Relaxed point defects in Rb2Zn3Sn2S8 (C222)

Each is one defect in a periodic cell, named by the atoms that it adds and removes. Nearby atoms may have rearranged, and its site needn't be the most stable one. Unless it was free, the lattice is the bulk crystal's, which may come from another functional.

One S vacancy (Rb8S31Sn8Zn12, charge +2), loosely relaxed in r2SCAN:
59
Lattice="10.8393 0 0 5.4197 0 10.7771 2.7098 -12.4411 0" pbc="T T T"
Zn 5.431 -9.731 0.002
S 3.95 -1.242 1.209
Rb 9.555 -6.322 1.288
S 12.204 -4.158 1.342
S 9.425 -1.193 1.326
S 4.201 -11.188 1.385
S 9.596 -11.186 1.377
S 12.187 -8.354 1.35
S 6.767 -8.302 1.354
Rb 4.014 -6.289 1.387
Sn 10.824 -2.684 2.643
Sn 8.144 -9.772 2.695
Sn 13.551 -9.808 2.706
Sn 4.833 -2.091 3.183
S 9.298 -4.123 3.843
S 6.712 -11.218 4.044
S 12.1 -11.215 4.041
S 12.264 -1.32 4.048
S 6.839 -1.181 4.023
S 4.067 -8.337 4.06
S 9.5 -8.338 4.061
Rb 6.748 -6.305 4.087
Rb 12.137 -6.252 4.06
S 4.003 -4.094 4.064
Zn 8.125 -2.74 5.333
Zn 13.546 -12.435 5.39
Zn 5.39 -9.759 5.396
Zn 10.855 -9.744 5.396
Zn 8.164 -12.306 5.496
Zn 13.417 -2.743 5.516
S 15 -11.23 6.738
S 6.755 -8.359 6.726
S 12.197 -8.337 6.727
Rb 9.486 -6.263 6.733
Rb 14.908 -6.262 6.733
S 6.847 -4.159 6.69
S 4.002 -1.276 6.714
S 9.388 -1.306 6.696
S 9.628 -11.179 6.815
S 12.145 -4.172 6.777
Sn 5.518 -2.661 7.997
Sn 8.146 -9.764 8.105
Sn 13.568 -9.799 8.064
Sn 10.778 -2.692 8.103
S 12.115 -11.184 9.421
S 17.562 -11.204 9.429
S 14.945 -8.35 9.416
Rb 6.802 -6.254 9.41
Rb 12.225 -6.311 9.407
S 14.937 -4.095 9.366
S 6.903 -1.277 9.406
S 12.222 -1.221 9.382
S 9.504 -8.309 9.461
S 9.572 -4.172 9.57
Zn 13.964 -2.307 10.333
Zn 8.068 -2.797 10.743
Zn 8.221 -12.382 10.765
Zn 13.595 -12.329 10.774
Zn 16.282 -9.752 10.767

One S vacancy (Rb8S31Sn8Zn12, charge -2), loosely relaxed in r2SCAN:
59
Lattice="10.8393 0 0 5.4197 0 10.7771 2.7098 -12.4411 0" pbc="T T T"
Zn 10.794 -9.756 0.024
Zn 5.362 -0.058 0.045
Zn 8.113 -2.759 0.057
S 4.183 -11.169 1.287
Rb 9.437 -6.204 1.345
S 12.166 -4.132 1.314
S 3.992 -1.345 1.349
S 9.503 -11.213 1.406
S 6.76 -8.301 1.381
S 12.099 -8.293 1.357
Rb 4.076 -6.067 1.363
S 6.784 -4.12 1.351
S 9.4 -1.277 1.376
Sn 13.597 -9.732 2.587
Sn 8.093 -9.773 2.717
Sn 10.87 -2.645 2.682
Sn 5.654 -2.438 2.973
S 12.218 -11.205 3.886
S 6.572 -11.137 4.028
S 4.044 -8.265 3.989
Rb 6.741 -6.177 4.026
Rb 12.176 -6.247 4.044
S 4.029 -4.164 3.996
S 9.486 -8.372 4.092
S 9.462 -4.099 4.055
S 12.3 -1.299 4.062
Zn 13.59 -12.388 5.335
Zn 10.827 -9.921 5.285
Zn 13.58 -2.832 5.337
Zn 7.958 -12.309 5.392
Zn 5.394 -9.581 5.429
Zn 8.46 -2.863 5.687
S 9.909 -11.802 6.216
S 14.988 -11.138 6.718
S 12.102 -8.429 6.683
S 6.59 -8.121 6.714
Rb 14.834 -6.196 6.706
S 12.211 -4.174 6.741
S 6.777 -4.04 6.668
S 3.95 -1.294 6.665
Rb 9.455 -6.357 6.779
S 9.517 -1.219 6.796
Sn 8.28 -9.808 7.948
Sn 13.523 -9.783 8.083
Sn 10.94 -2.669 8.146
Sn 5.422 -2.591 8.08
S 12.1 -11.168 9.449
Rb 6.758 -6.285 9.421
S 9.43 -4.117 9.366
S 14.908 -4.098 9.389
S 17.459 -11.144 9.493
S 14.848 -8.314 9.459
Rb 12.18 -6.217 9.455
S 6.831 -1.228 9.453
S 12.338 -1.238 9.478
S 9.51 -8.127 9.605
Zn 10.808 -9.635 10.732
Zn 18.897 -12.369 10.766
Zn 8.162 -2.698 10.776

One S vacancy (Rb8S31Sn8Zn12, charge +1, atomic moments summing to 0.7 μB), relaxed in r2SCAN:
59
Lattice="10.8393 0 0 5.4197 0 10.7771 2.7098 -12.4411 0" pbc="T T T"
Zn 8.161 -12.377 0.004
Zn 5.435 -9.727 0.008
S 3.965 -1.287 1.117
S 12.193 -8.345 1.348
Rb 9.554 -6.322 1.293
S 12.175 -4.159 1.307
S 9.417 -1.189 1.318
S 4.215 -11.192 1.394
S 9.589 -11.175 1.362
S 6.77 -8.29 1.358
Rb 4.015 -6.228 1.412
Sn 10.8 -2.702 2.632
Sn 8.156 -9.759 2.691
Sn 13.566 -9.799 2.697
Sn 4.529 -1.892 3.397
S 9.305 -4.141 3.861
S 12.117 -11.208 4.029
S 6.852 -1.226 4.002
S 6.766 -11.179 4.079
S 4.085 -8.338 4.05
S 9.518 -8.326 4.055
Rb 6.72 -6.239 4.076
Rb 12.15 -6.23 4.053
S 3.982 -4.2 4.082
S 12.229 -1.384 4.08
Zn 8.067 -2.707 5.309
Zn 5.415 -9.741 5.393
Zn 10.874 -9.739 5.385
Zn 10.83 -0.003 5.401
Zn 8.291 -12.347 5.471
Zn 13.451 -2.878 5.505
S 15.01 -11.214 6.725
S 6.771 -8.338 6.731
S 12.21 -8.323 6.718
Rb 9.482 -6.259 6.717
Rb 14.914 -6.249 6.724
S 6.862 -4.168 6.722
S 4.021 -1.301 6.685
S 9.389 -1.318 6.703
S 9.658 -11.148 6.836
S 12.133 -4.22 6.809
Sn 5.498 -2.674 7.996
Sn 8.153 -9.754 8.106
Sn 13.579 -9.79 8.056
Sn 10.783 -2.702 8.098
S 12.236 -1.216 9.35
S 12.134 -11.153 9.42
S 17.574 -11.198 9.43
S 14.959 -8.341 9.407
Rb 12.224 -6.32 9.414
Rb 6.799 -6.244 9.413
S 14.915 -4.11 9.373
S 6.882 -1.288 9.391
S 9.506 -8.297 9.469
S 9.562 -4.198 9.538
Zn 13.953 -2.309 10.331
Zn 8.091 -2.786 10.73
Zn 8.234 -12.393 10.769
Zn 16.283 -9.75 10.768

One Rb vacancy (Rb7S32Sn8Zn12, charge -1), relaxed in r2SCAN:
59
Lattice="10.8393 0 0 5.4197 0 10.7771 2.7098 -12.4411 0" pbc="T T T"
Zn 5.409 -9.735 0.002
Zn 10.842 -9.745 0
Zn 2.728 -2.71 0.003
S 4.143 -11.196 1.34
S 9.568 -11.207 1.341
S 12.16 -8.342 1.332
Rb 9.486 -6.219 1.344
S 6.812 -4.096 1.331
S 3.981 -1.248 1.347
S 9.397 -1.237 1.348
S 6.75 -8.358 1.36
S 12.222 -4.082 1.361
Sn 8.14 -9.791 2.688
Sn 13.567 -9.755 2.67
Sn 5.404 -2.684 2.671
Sn 10.832 -2.65 2.692
Rb 6.619 -6.228 3.908
Rb 12.347 -6.211 3.911
S 6.706 -11.196 4.047
S 12.121 -11.163 4.03
S 9.494 -8.316 4.038
S 9.473 -4.126 4.038
S 6.85 -1.28 4.031
S 12.266 -1.246 4.047
S 4.086 -8.35 4.063
S 4.041 -4.089 4.062
Zn 13.535 -12.427 5.384
Zn 5.424 -9.743 5.389
Zn 10.846 -9.72 5.38
Zn 8.119 -2.729 5.383
Zn 13.544 -2.701 5.395
Zn 5.431 -0.019 5.387
S 9.573 -11.183 6.723
S 14.973 -11.183 6.745
S 6.756 -8.32 6.732
S 12.168 -8.301 6.74
Rb 9.484 -6.22 6.682
S 6.799 -4.143 6.745
S 12.211 -4.123 6.736
S 3.996 -1.262 6.748
S 9.396 -1.264 6.721
Rb 14.906 -6.221 6.784
Sn 8.132 -9.781 8.07
Sn 13.542 -9.76 8.083
Sn 5.43 -2.68 8.089
Sn 10.839 -2.658 8.073
S 12.109 -11.182 9.416
S 17.525 -11.191 9.408
S 9.488 -8.349 9.429
S 14.915 -8.318 9.443
S 9.482 -4.096 9.426
S 14.893 -4.126 9.443
S 6.86 -1.259 9.422
S 12.281 -1.244 9.411
Rb 6.935 -6.214 9.58
Rb 12.038 -6.227 9.576
Zn 13.551 -2.694 10.775
Zn 10.833 -0.003 10.765
Zn 16.252 0 10.765

One Zn vacancy (Rb8S32Sn8Zn11, charge -2), relaxed in r2SCAN:
59
Lattice="10.8393 0 0 5.4197 0 10.7771 2.7098 -12.4411 0" pbc="T T T"
Zn 10.847 -9.693 0.004
Zn 8.131 -2.707 0
Zn 5.415 -0.086 0.03
S 4.117 -11.194 1.325
S 9.57 -11.154 1.325
S 12.186 -8.297 1.35
Rb 4.019 -6.004 1.297
S 4.004 -1.288 1.331
S 6.716 -8.322 1.352
Rb 9.42 -6.237 1.35
S 6.833 -4.108 1.377
S 9.388 -1.275 1.372
S 12.052 -4.327 1.493
Sn 8.111 -9.79 2.669
Sn 13.563 -9.767 2.675
Sn 10.811 -2.757 2.682
Sn 5.436 -2.582 2.662
S 6.676 -11.157 4.048
S 12.133 -11.167 4.041
S 4.085 -8.292 4.027
S 9.485 -8.336 4.029
S 4.108 -4.094 4.027
S 12.242 -1.278 3.986
Rb 6.761 -6.174 4.05
Rb 12.187 -6.246 4.095
S 9.398 -4.116 4.128
S 6.892 -1.235 4.086
Zn 13.564 -2.696 5.318
Zn 5.416 -9.697 5.391
Zn 10.838 -9.74 5.383
Zn 10.842 -0.06 5.38
Zn 5.412 -0.005 5.384
Zn 8.119 -2.693 5.457
S 12.285 -4.115 6.648
S 9.545 -11.154 6.736
S 14.979 -11.171 6.713
S 12.182 -8.336 6.744
Rb 9.494 -6.249 6.683
Rb 14.919 -6.17 6.725
S 3.951 -1.241 6.69
S 6.748 -8.294 6.751
S 6.741 -4.082 6.76
S 9.445 -1.273 6.782
Sn 8.113 -9.767 8.105
Sn 13.562 -9.79 8.096
Sn 10.867 -2.759 8.091
Sn 5.401 -2.58 8.127
S 9.632 -4.334 9.287
S 12.132 -11.18 9.445
S 17.512 -11.16 9.448
S 9.49 -8.313 9.438
S 14.94 -8.296 9.407
Rb 12.257 -6.24 9.425
S 14.851 -4.115 9.406
S 6.848 -1.283 9.435
S 12.291 -1.277 9.404
Rb 6.824 -6.005 9.485
Zn 5.419 -0.093 10.733
Zn 10.817 -9.747 10.769

One Zn vacancy (Rb8S32Sn8Zn11, charge -1, atomic moments summing to 0.7 μB), relaxed in r2SCAN:
59
Lattice="10.8393 0 0 5.4197 0 10.7771 2.7098 -12.4411 0" pbc="T T T"
Zn 10.848 -9.704 0.004
Zn 8.13 -2.701 0.002
Zn 5.416 -0.072 0.011
S 4.13 -11.189 1.336
S 9.564 -11.17 1.324
Rb 4.028 -6.064 1.301
S 3.984 -1.273 1.322
S 6.728 -8.324 1.352
S 12.178 -8.3 1.351
Rb 9.444 -6.233 1.363
S 6.812 -4.113 1.352
S 9.391 -1.269 1.368
S 12.103 -4.243 1.455
Sn 8.117 -9.789 2.675
Sn 13.555 -9.771 2.677
Sn 10.815 -2.727 2.697
Sn 5.43 -2.602 2.651
S 6.678 -11.186 4.031
S 12.12 -11.176 4.038
S 4.084 -8.306 4.03
S 9.485 -8.34 4.042
Rb 6.764 -6.196 4.046
S 4.088 -4.091 4.025
S 12.253 -1.269 4.01
Rb 12.176 -6.242 4.077
S 9.405 -4.113 4.114
S 6.872 -1.242 4.063
Zn 13.563 -2.694 5.34
Zn 5.416 -9.72 5.382
Zn 10.841 -9.744 5.39
Zn 8.118 -2.69 5.437
Zn 5.413 0.001 5.385
Zn 10.841 -0.031 5.385
S 9.55 -11.176 6.744
S 14.99 -11.18 6.725
S 6.746 -8.311 6.742
S 12.18 -8.333 6.74
Rb 9.498 -6.244 6.705
Rb 14.915 -6.19 6.728
S 12.277 -4.115 6.665
S 3.968 -1.246 6.712
S 6.763 -4.091 6.756
S 9.429 -1.262 6.762
Sn 8.111 -9.772 8.1
Sn 13.561 -9.787 8.089
Sn 10.865 -2.726 8.074
Sn 5.413 -2.604 8.125
S 9.586 -4.243 9.326
S 12.13 -11.181 9.44
S 17.512 -11.176 9.443
S 9.489 -8.315 9.433
S 14.937 -8.304 9.415
Rb 12.234 -6.236 9.42
S 14.871 -4.112 9.43
S 6.856 -1.267 9.447
S 12.294 -1.273 9.4
Rb 6.815 -6.061 9.478
Zn 10.823 -9.741 10.769
Zn 5.421 -0.065 10.753

One Sn vacancy (Rb8S32Sn7Zn12, charge -4), loosely relaxed in r2SCAN:
59
Lattice="10.8393 0 0 5.4197 0 10.7771 2.7098 -12.4411 0" pbc="T T T"
Zn 5.387 -9.867 0.025
Zn 2.693 -2.699 0.023
Zn 8.142 -2.705 0.037
Zn 2.793 -12.266 0.122
Zn 10.889 -9.584 0.059
S 11.958 -7.999 1.131
S 9.56 -11.154 1.311
S 6.81 -8.357 1.286
S 6.773 -4.136 1.334
S 9.433 -1.264 1.336
S 3.975 -1.236 1.346
S 4.306 -11.262 1.362
Rb 3.978 -6.619 1.442
Rb 9.425 -6.182 1.352
S 12.226 -4.114 1.372
Sn 8.134 -9.784 2.693
Sn 5.381 -2.675 2.692
Sn 10.876 -2.629 2.699
Rb 12.281 -6.628 3.945
S 11.944 -11.277 4.036
Rb 6.834 -6.197 4.03
S 4.015 -4.151 4.024
S 6.857 -1.255 4
S 6.704 -11.159 4.072
S 9.446 -8.348 4.1
S 9.512 -4.11 4.052
S 12.273 -1.258 4.085
S 4.29 -8.023 4.249
Zn 13.47 -12.263 5.278
Zn 5.364 -9.601 5.329
Zn 8.16 -12.397 5.386
Zn 10.868 -9.869 5.362
Zn 13.521 -2.757 5.363
Zn 8.167 -2.659 5.359
S 15.014 -11.181 6.672
S 12.089 -8.347 6.734
Rb 9.498 -6.264 6.716
S 6.811 -4.097 6.687
S 3.995 -1.302 6.691
S 9.46 -1.278 6.732
S 9.517 -11.2 6.828
S 6.817 -8.317 6.821
Rb 14.9 -6.187 6.771
S 12.195 -4.168 6.75
Sn 13.571 -9.772 7.987
Sn 5.436 -2.656 8.074
Sn 10.823 -2.691 8.097
Sn 8.111 -9.781 8.181
S 12.155 -11.191 9.328
S 14.86 -8.301 9.342
S 9.577 -8.343 9.434
Rb 6.781 -6.171 9.376
S 14.878 -4.112 9.423
S 6.822 -1.284 9.445
S 17.502 -11.179 9.509
Rb 12.176 -6.277 9.456
S 9.481 -4.155 9.485
S 12.261 -1.291 9.453
Zn 13.526 -12.382 10.762

One Sn vacancy (Rb8S32Sn7Zn12, charge -3, atomic moments summing to 0.6 μB), relaxed in r2SCAN:
59
Lattice="10.8393 0 0 5.4197 0 10.7771 2.7098 -12.4411 0" pbc="T T T"
Zn 5.391 -9.854 0.018
Zn 10.884 -9.615 0.04
Zn 2.697 -2.709 0.018
Zn 8.143 -2.694 0.034
Zn 2.787 -12.296 0.09
S 12.007 -8.072 1.142
S 9.563 -11.161 1.315
S 6.798 -8.359 1.293
Rb 9.452 -6.206 1.348
S 6.767 -4.115 1.34
S 9.442 -1.259 1.339
S 3.967 -1.225 1.339
S 4.209 -11.18 1.395
Rb 3.988 -6.573 1.435
S 12.233 -4.123 1.372
Sn 8.133 -9.784 2.691
Sn 5.387 -2.656 2.694
Sn 10.873 -2.648 2.7
Rb 12.275 -6.59 3.946
S 12.032 -11.217 4.007
Rb 6.818 -6.213 4.035
S 4.026 -4.129 4.023
S 9.502 -4.12 4.049
S 6.86 -1.244 4.017
S 6.697 -11.159 4.066
S 9.46 -8.356 4.089
S 12.263 -1.257 4.083
S 4.257 -8.071 4.225
Zn 13.476 -12.293 5.311
Zn 5.367 -9.611 5.339
Zn 8.135 -12.406 5.391
Zn 10.87 -9.865 5.357
Zn 8.161 -2.68 5.367
Zn 13.522 -2.746 5.373
S 15.004 -11.177 6.694
S 12.093 -8.35 6.728
Rb 9.496 -6.261 6.716
S 12.197 -4.164 6.742
S 6.801 -4.094 6.706
S 3.983 -1.29 6.71
S 9.444 -1.276 6.736
S 9.53 -11.205 6.801
S 6.816 -8.324 6.811
Rb 14.904 -6.197 6.764
Sn 13.554 -9.771 8.002
Sn 5.425 -2.65 8.083
Sn 10.832 -2.689 8.091
Sn 8.127 -9.779 8.16
S 12.139 -11.197 9.356
S 9.571 -8.346 9.439
S 14.86 -8.315 9.355
Rb 6.778 -6.183 9.386
S 14.88 -4.109 9.432
S 6.836 -1.272 9.444
S 12.268 -1.283 9.44
S 17.518 -11.184 9.48
Rb 12.178 -6.268 9.455
S 9.482 -4.147 9.474
Zn 13.541 -12.395 10.761

One interstitial S atom (Rb8S33Sn8Zn12, charge -2), relaxed in r2SCAN:
61
Lattice="10.8393 0 0 5.4197 0 10.7771 2.7098 -12.4411 0" pbc="T T T"
Zn 2.681 -2.621 0.009
Zn 0.116 -0.005 0.007
Zn 10.81 -9.623 0.093
Zn 8.14 -2.767 0.082
Zn 5.445 -0.035 0.083
Zn 5.827 -10.14 0.251
S 11.965 -8.079 1.332
S 9.43 -1.232 1.332
S 4.437 -11.581 1.4
S 9.644 -11.22 1.395
Rb 9.448 -6.2 1.372
S 6.914 -4.256 1.369
S 12.164 -4.03 1.364
S 3.812 -1.094 1.355
S 6.974 -8.478 1.496
Rb 3.944 -5.874 1.548
Sn 13.563 -9.791 2.416
Sn 5.403 -2.648 2.662
Sn 10.828 -2.591 2.739
Sn 8.312 -9.853 2.874
S 4.027 -8.261 3.958
Rb 6.739 -6.247 4.018
S 9.475 -4.09 4.045
S 6.747 -11.237 4.08
S 12.09 -11.14 4.107
Rb 12.193 -6.261 4.071
S 6.913 -1.252 4.099
S 12.263 -1.265 4.137
S 9.552 -8.31 4.22
S 4.033 -4.13 4.209
Zn 5.287 -9.73 5.19
Zn 13.485 -12.396 5.395
Zn 8.12 -2.696 5.415
Zn 5.447 -0.084 5.422
Zn 10.889 -9.77 5.482
Zn 13.51 -2.746 5.453
S 6.557 -8.338 6.574
Rb 9.47 -6.003 6.59
S 15.012 -11.178 6.692
Rb 14.833 -6.252 6.738
S 6.771 -4.14 6.723
S 9.504 -11.21 6.8
S 12.185 -4.135 6.823
S 9.411 -1.276 6.772
S 3.932 -1.246 6.772
S 12.126 -8.318 6.86
Sn 7.814 -9.896 7.888
Sn 13.61 -9.775 8.063
Sn 5.373 -2.682 8.054
Sn 10.832 -2.648 8.162
S 8.958 -8 8.846
S 12.241 -11.294 9.34
S 6.835 -1.284 9.344
S 14.908 -8.307 9.433
S 14.839 -4.121 9.41
Rb 12.142 -6.265 9.516
Rb 6.591 -6.057 9.473
S 9.435 -4.099 9.5
S 12.302 -1.294 9.521
S 17.512 -11.159 9.582
S 9.912 -8.342 10.597

One interstitial Rb atom (Rb9S32Sn8Zn12, charge +1), relaxed in r2SCAN:
61
Lattice="10.8393 0 0 5.4197 0 10.7771 2.7098 -12.4411 0" pbc="T T T"
S 3.616 -10.729 0.839
S 4.275 -1.489 1.095
S 9.645 -11.141 1.345
S 12.029 -8.152 1.319
Rb 4.065 -6.197 1.319
Rb 9.456 -6.166 1.321
S 6.857 -4.174 1.339
S 9.337 -1.239 1.34
S 6.755 -8.362 1.396
S 12.207 -4.075 1.372
Rb 5.377 -12.054 2.693
Sn 8.339 -9.635 2.706
Sn 13.341 -9.625 2.671
Sn 5.549 -2.721 2.726
Sn 10.71 -2.715 2.673
S 12.041 -11.148 4.026
S 4.068 -8.338 3.983
S 9.375 -4.163 4.042
S 4.076 -4.097 4.033
S 6.931 -1.238 4.041
S 9.657 -8.164 4.058
Rb 6.763 -6.262 4.062
Rb 12.234 -6.101 4.066
S 11.981 -1.513 4.327
S 7.201 -10.744 4.523
Zn 10.842 -9.67 5.446
Zn 8.147 -2.709 5.435
Zn 13.388 -12.377 5.476
Zn 5.372 -9.585 5.505
Zn 13.621 -2.767 5.478
Zn 5.649 -0.045 5.559
S 14.948 -11.152 6.695
S 12.218 -8.262 6.72
Rb 9.495 -6.159 6.705
Rb 14.901 -6.185 6.734
S 6.78 -4.115 6.73
S 4.03 -1.231 6.727
S 6.723 -8.173 6.819
S 12.24 -4.139 6.8
S 9.322 -1.243 6.841
S 9.706 -11.121 6.909
Sn 8.131 -9.688 8.078
Sn 13.552 -9.724 8.073
Sn 5.426 -2.67 8.084
Sn 10.841 -2.654 8.091
S 17.389 -11.126 9.237
S 9.531 -8.165 9.336
S 12.361 -1.238 9.334
S 14.881 -8.264 9.433
Rb 6.765 -6.157 9.45
Rb 12.203 -6.19 9.443
S 9.456 -4.144 9.385
S 14.9 -4.11 9.436
S 6.824 -1.236 9.442
S 12.154 -11.156 9.453
Zn 10.879 -9.593 10.632
Zn 16.032 -0.048 10.593
Zn 13.702 -12.376 10.699
Zn 16.269 -9.668 10.702
Zn 8.084 -2.763 10.701
Zn 13.526 -2.714 10.741

One interstitial Zn atom (Rb8S32Sn8Zn13, charge +2), relaxed in r2SCAN:
61
Lattice="10.8393 0 0 5.4197 0 10.7771 2.7098 -12.4411 0" pbc="T T T"
S 4.092 -11.136 1.293
S 12.172 -8.325 1.33
Rb 4.067 -6.219 1.33
Rb 9.487 -6.218 1.33
S 6.797 -4.113 1.338
S 12.23 -4.109 1.349
S 4.038 -1.306 1.297
S 9.59 -11.211 1.351
S 6.746 -8.327 1.35
S 9.379 -1.231 1.35
Sn 8.199 -9.733 2.631
Sn 10.773 -2.705 2.63
Sn 13.481 -9.729 2.746
Zn 2.707 0 2.692
Sn 5.49 -2.708 2.756
S 12.088 -11.21 4.027
S 4.089 -8.325 4.036
S 9.501 -8.327 4.05
S 4.041 -4.123 4.034
S 9.471 -4.113 4.048
S 6.887 -1.229 4.032
S 6.745 -11.135 4.086
Rb 6.786 -6.233 4.056
Rb 12.187 -6.207 4.056
S 12.222 -1.309 4.091
Zn 13.492 -12.379 5.449
Zn 10.84 -9.741 5.399
Zn 8.139 -2.702 5.403
Zn 5.358 -9.683 5.457
Zn 13.624 -2.759 5.455
Zn 5.471 -0.067 5.451
S 9.576 -11.19 6.742
S 14.991 -11.196 6.75
S 6.764 -8.324 6.728
S 12.179 -8.328 6.719
Rb 9.488 -6.22 6.74
Rb 14.906 -6.221 6.749
S 6.795 -4.112 6.723
S 12.211 -4.11 6.727
S 9.392 -1.254 6.748
S 3.977 -1.247 6.756
Sn 8.133 -9.783 8.078
Sn 13.551 -9.762 8.078
Sn 5.421 -2.68 8.081
Sn 10.841 -2.655 8.082
S 12.104 -11.193 9.404
S 17.526 -11.191 9.413
S 9.492 -8.321 9.434
S 14.913 -8.328 9.445
Rb 6.771 -6.231 9.419
Rb 12.2 -6.209 9.419
S 9.479 -4.122 9.43
S 14.894 -4.113 9.445
S 6.873 -1.247 9.399
S 12.288 -1.248 9.414
Zn 13.596 -12.379 10.713
Zn 10.904 -9.681 10.7
Zn 8.071 -2.762 10.692
Zn 16.21 -0.071 10.706
Zn 16.263 -9.744 10.756
Zn 13.542 -2.7 10.758

One interstitial Sn atom (Rb8S32Sn9Zn12, charge +4), relaxed in r2SCAN:
61
Lattice="10.8393 0 0 5.4197 0 10.7771 2.7098 -12.4411 0" pbc="T T T"
S 4.062 -11.073 1.235
S 4.143 -1.343 1.239
S 9.672 -11.22 1.344
S 6.771 -8.319 1.349
S 12.211 -8.32 1.317
Rb 4.103 -6.206 1.317
Rb 9.524 -6.21 1.306
S 6.831 -4.102 1.322
S 12.276 -4.093 1.345
S 9.372 -1.201 1.341
Sn 8.317 -9.671 2.542
Sn 10.728 -2.747 2.541
Sn 5.457 -12.426 2.682
Sn 13.435 -9.663 2.824
Sn 5.609 -2.754 2.828
S 12.083 -11.221 4.018
S 4.132 -8.307 4.024
S 4.069 -4.102 4.03
S 9.505 -4.097 4.048
S 6.964 -1.202 4.023
S 6.85 -11.076 4.134
S 9.538 -8.325 4.051
Rb 6.826 -6.247 4.061
Rb 12.217 -6.169 4.059
S 12.196 -1.343 4.13
Zn 10.862 -9.735 5.415
Zn 8.183 -2.697 5.419
Zn 13.467 -12.286 5.514
Zn 5.313 -9.612 5.534
Zn 13.737 -2.79 5.542
Zn 5.581 -0.137 5.517
S 6.81 -8.323 6.713
S 12.216 -8.32 6.699
Rb 9.524 -6.207 6.749
S 6.823 -4.101 6.704
S 12.235 -4.089 6.708
S 9.623 -11.185 6.755
S 15.033 -11.193 6.774
Rb 14.941 -6.207 6.757
S 4.013 -1.216 6.784
S 9.42 -1.236 6.75
Sn 8.169 -9.779 8.072
Sn 13.582 -9.732 8.068
Sn 5.462 -2.683 8.074
Sn 10.876 -2.638 8.071
S 12.138 -11.2 9.367
S 17.552 -11.188 9.387
S 9.519 -8.32 9.438
S 14.945 -8.325 9.445
Rb 6.806 -6.228 9.401
Rb 12.24 -6.185 9.397
S 9.524 -4.092 9.44
S 14.939 -4.096 9.448
S 6.911 -1.213 9.36
S 12.337 -1.235 9.387
Zn 13.712 -12.286 10.625
Zn 11.023 -9.615 10.603
Zn 8.027 -2.789 10.604
Zn 16.177 -0.138 10.626
Zn 16.316 -9.733 10.722
Zn 13.565 -2.695 10.726

One interstitial Sn atom (Rb8S32Sn9Zn12, charge +2), loosely relaxed in r2SCAN:
61
Lattice="10.8393 0 0 5.4197 0 10.7771 2.7098 -12.4411 0" pbc="T T T"
S 3.686 -10.93 1.038
S 4.266 -1.612 1.113
S 12.064 -8.216 1.316
Rb 4.079 -6.207 1.307
Rb 9.487 -6.209 1.337
S 6.901 -4.216 1.342
S 12.239 -4.106 1.326
S 9.346 -1.249 1.311
S 9.607 -11.19 1.371
S 6.722 -8.393 1.403
Sn 5.683 -12.099 2.371
Sn 10.815 -2.655 2.591
Sn 8.266 -9.696 2.71
Sn 13.335 -9.645 2.735
Sn 5.612 -2.802 2.767
S 12.032 -11.183 4.033
S 4.065 -8.345 4.008
Rb 12.222 -6.15 4.045
S 4.081 -4.124 4.034
S 9.54 -4.068 4.034
S 6.936 -1.237 4.022
S 12.305 -1.2 3.977
S 9.583 -8.256 4.075
Rb 6.809 -6.265 4.064
S 6.985 -10.958 4.428
Zn 13.521 -12.328 5.384
Zn 8.199 -2.692 5.399
Zn 13.665 -2.699 5.4
Zn 10.828 -9.716 5.454
Zn 5.329 -9.611 5.536
Zn 5.635 -0.082 5.559
S 12.199 -8.31 6.728
Rb 9.523 -6.191 6.697
Rb 14.905 -6.211 6.732
S 6.829 -4.111 6.687
S 12.262 -4.063 6.669
S 4.031 -1.236 6.742
S 9.449 -1.22 6.713
S 14.966 -11.173 6.756
S 6.753 -8.23 6.77
S 9.671 -11.161 6.88
Sn 5.44 -2.71 8.05
Sn 10.886 -2.639 8.039
Sn 13.517 -9.768 8.108
Sn 8.125 -9.729 8.078
S 17.407 -11.145 9.276
S 9.505 -4.148 9.325
S 14.867 -8.305 9.447
S 9.505 -8.247 9.393
Rb 6.775 -6.215 9.417
Rb 12.207 -6.203 9.403
S 14.926 -4.152 9.413
S 6.844 -1.256 9.398
S 12.368 -1.264 9.368
S 12.109 -11.217 9.471
Zn 8.067 -2.832 10.607
Zn 16.036 -0.092 10.556
Zn 13.68 -12.413 10.703
Zn 10.847 -9.662 10.683
Zn 16.241 -9.707 10.729
Zn 13.565 -2.761 10.726

One interstitial Sn atom (Rb8S32Sn9Zn12, charge +3, atomic moments summing to 0.7 μB), loosely relaxed in r2SCAN:
61
Lattice="10.8393 0 0 5.4197 0 10.7771 2.7098 -12.4411 0" pbc="T T T"
S 3.943 -10.986 1.134
S 4.216 -1.408 1.151
S 9.651 -11.187 1.339
S 6.76 -8.329 1.345
S 12.149 -8.259 1.308
Rb 4.086 -6.203 1.306
Rb 9.502 -6.202 1.299
S 6.856 -4.143 1.306
S 12.25 -4.078 1.338
S 9.362 -1.213 1.329
Sn 8.298 -9.662 2.594
Sn 10.714 -2.74 2.586
Sn 5.434 -12.41 2.659
Sn 13.41 -9.651 2.756
Sn 5.597 -2.757 2.764
S 12.067 -11.195 4.005
S 4.098 -8.312 4.009
S 9.561 -8.27 4.04
Rb 6.797 -6.254 4.047
Rb 12.212 -6.152 4.047
S 4.068 -4.096 4.016
S 9.454 -4.137 4.037
S 6.939 -1.219 4.019
S 6.911 -11.006 4.206
S 12.107 -1.399 4.191
Zn 10.851 -9.711 5.4
Zn 8.173 -2.702 5.408
Zn 13.434 -12.312 5.491
Zn 5.33 -9.612 5.501
Zn 13.68 -2.789 5.504
Zn 5.579 -0.089 5.505
S 14.998 -11.177 6.738
S 6.778 -8.281 6.728
S 12.203 -8.305 6.698
Rb 9.506 -6.2 6.723
Rb 14.923 -6.204 6.737
S 6.805 -4.104 6.698
S 12.229 -4.12 6.727
S 4.01 -1.226 6.742
S 9.638 -11.16 6.778
S 9.382 -1.24 6.771
Sn 8.148 -9.753 8.061
Sn 13.563 -9.73 8.065
Sn 5.444 -2.68 8.065
Sn 10.861 -2.651 8.065
S 17.487 -11.158 9.337
S 12.128 -11.183 9.391
S 9.504 -8.269 9.393
S 14.921 -8.3 9.427
Rb 6.787 -6.211 9.398
Rb 12.219 -6.196 9.398
S 9.495 -4.124 9.402
S 14.926 -4.111 9.427
S 6.872 -1.214 9.383
S 12.347 -1.243 9.353
Zn 13.71 -12.311 10.631
Zn 10.948 -9.61 10.614
Zn 8.05 -2.775 10.617
Zn 16.128 -0.079 10.614
Zn 16.288 -9.701 10.717
Zn 13.563 -2.704 10.715
